Relaxed surfaces of NiPb (P4/nmm)

Miller indices refer to the conventional cell with roughly a = 3.5 Å, c = 34.3 Å. A slab's termination, or an adsorbate's site, needn't be the most stable one. Unless it was free, the lattice is the bulk crystal's, which may come from another functional.

A (001) slab (10 Ni and 10 Pb atoms, net moment 5.5 μB), relaxed in RPBE with the first 15 atoms held:
20
Lattice="3.5663 0 0 0 3.5663 0 0 0 46.5067" pbc="T T F"
Ni 0.892 0.892 11.107
Ni 2.675 2.675 11.093
Ni 2.675 0.892 12.871
Ni 0.892 2.675 12.871
Ni 0.892 0.892 14.649
Ni 2.675 2.675 14.635
Ni 2.675 0.892 16.385
Ni 0.892 2.675 16.385
Pb 2.675 2.675 18.532
Pb 0.892 0.892 21.309
Pb 2.675 2.675 23.788
Pb 0.892 0.892 26.448
Pb 2.675 2.675 29.001
Pb 0.892 0.892 31.605
Pb 2.675 2.675 34.158
Pb 0.892 0.892 7.225
Ni 2.675 0.892 9.357
Ni 0.892 2.675 9.357
Pb 0.892 0.892 36.898
Pb 2.675 2.675 39.284

A (001) slab with H added as an adsorbate (1 H, 20 Ni and 20 Pb atoms, net moment 10.9 μB), relaxed in RPBE with the first 34 atoms held:
41
Lattice="3.5663 3.5663 0 -3.5663 3.5663 0 0 0 46.5067" pbc="T T F"
Pb -0.892 2.675 5.973
Pb 2.675 2.675 5.973
Pb 0.892 0.892 8.358
Pb 0.892 4.458 8.358
Pb -0.892 2.675 11.099
Pb 2.675 2.675 11.099
Pb 0.892 0.892 13.652
Pb 0.892 4.458 13.652
Pb -0.892 2.675 16.256
Pb 2.675 2.675 16.256
Pb 0.892 0.892 18.809
Pb 0.892 4.458 18.809
Pb -0.892 2.675 21.468
Pb 2.675 2.675 21.468
Pb 0.892 0.892 23.948
Pb 0.892 4.458 23.948
Pb -0.892 2.675 26.725
Pb 2.675 2.675 26.725
Ni -0.892 0.892 28.872
Ni -2.675 2.675 28.872
Ni 0.892 2.675 28.872
Ni -0.892 4.458 28.872
Ni 0.892 0.892 30.608
Ni -0.892 2.675 30.622
Ni 2.675 2.675 30.622
Ni 0.892 4.458 30.608
Ni -0.892 0.892 32.386
Ni -2.675 2.675 32.386
Ni 0.892 2.675 32.386
Ni -0.892 4.458 32.386
Ni 0.892 0.892 34.149
Ni 0.892 4.458 34.149
Ni -0.892 2.675 34.163
Ni 2.675 2.675 34.163
Ni 0.906 2.675 35.941
Ni 2.675 4.444 35.941
Ni -0.892 4.472 35.941
Ni 0.877 6.241 35.941
H -0.892 2.675 36.146
Pb 0.892 0.892 38.085
Pb 0.892 4.458 38.085
